Relaxed surfaces of ThCo2GeSi (I4mm)

Miller indices refer to the conventional cell with roughly a = 4.1 Å, c = 9.8 Å. A slab's termination, or an adsorbate's site, needn't be the most stable one. Unless it was free, the lattice is the bulk crystal's, which may come from another functional.

A (001) slab (4 Co, 2 Ge, 2 Si and 2 Th atoms, net moment 2 μB), relaxed in RPBE with the first 6 atoms held:
10
Lattice="4.1271 0 0 0 4.1271 0 0 0 24.0815" pbc="T T F"
Th 0 0 6.897
Si 2.064 2.064 7.787
Co 2.064 0 8.922
Co 0 2.064 8.922
Ge 0 0 10.143
Th 2.064 2.064 11.439
Si 0 0 12.787
Co 2.064 0 13.8
Co 0 2.064 13.8
Ge 2.064 2.064 14.939

A (001) slab (4 Co, 2 Ge, 2 Si and 2 Th atoms, net moment 2 μB), relaxed in RPBE with the first 6 atoms held:
10
Lattice="4.1271 0 0 0 4.1271 0 0 0 24.0815" pbc="T T F"
Ge 2.064 2.064 6.661
Co 2.064 0 7.801
Co 0 2.064 7.801
Si 0 0 8.827
Th 2.064 2.064 10.143
Ge 0 0 11.439
Co 2.064 0 12.724
Co 0 2.064 12.724
Si 2.064 2.064 13.846
Th 0 0 14.728

A (001) slab with N added as an adsorbate (8 Co, 4 Ge, 1 N, 4 Si and 4 Th atoms, net moment 3.5 μB), relaxed in RPBE with the first 12 atoms held:
21
Lattice="4.1271 4.1271 0 -4.1271 4.1271 0 0 0 24.0815" pbc="T T F"
Ge -2.064 2.064 6.661
Ge 2.064 2.064 6.661
Co 0 2.064 7.801
Co -2.064 4.127 7.801
Co 2.064 4.127 7.801
Co 0 6.191 7.801
Si 0 0 8.827
Si 0 4.127 8.827
Th -2.064 2.064 10.143
Th 2.064 2.064 10.143
Ge 0 0 11.439
Ge 0 4.127 11.439
Co 2.064 4.072 12.623
Co 0.012 2.056 12.711
Co -2.064 4.15 12.73
Co -0.012 6.183 12.711
Si -2.064 2.121 13.753
Si -2.064 6.187 13.882
Th 0.173 4.268 14.85
Th 3.954 4.268 14.85
N 2.064 5.552 15.446

A (001) slab with N added as an adsorbate (8 Co, 4 Ge, 1 N, 4 Si and 4 Th atoms, net moment 3.5 μB), relaxed in RPBE with the first 12 atoms held:
21
Lattice="4.1271 4.1271 0 -4.1271 4.1271 0 0 0 24.0815" pbc="T T F"
Ge -2.064 2.064 6.661
Ge 2.064 2.064 6.661
Co 0 2.064 7.801
Co -2.064 4.127 7.801
Co 2.064 4.127 7.801
Co 0 6.191 7.801
Si 0 0 8.827
Si 0 4.127 8.827
Th -2.064 2.064 10.143
Th 2.064 2.064 10.143
Ge 0 0 11.439
Ge 0 4.127 11.439
Co 0.034 2.063 12.665
Co 2.07 4.11 12.721
Co -2.064 4.161 12.665
Co -0.017 6.198 12.721
Si 2.028 6.155 13.756
Si 2.069 2.069 13.883
Th 0.027 0.027 14.796
Th -0.176 3.951 14.888
N -1.745 2.382 15.475
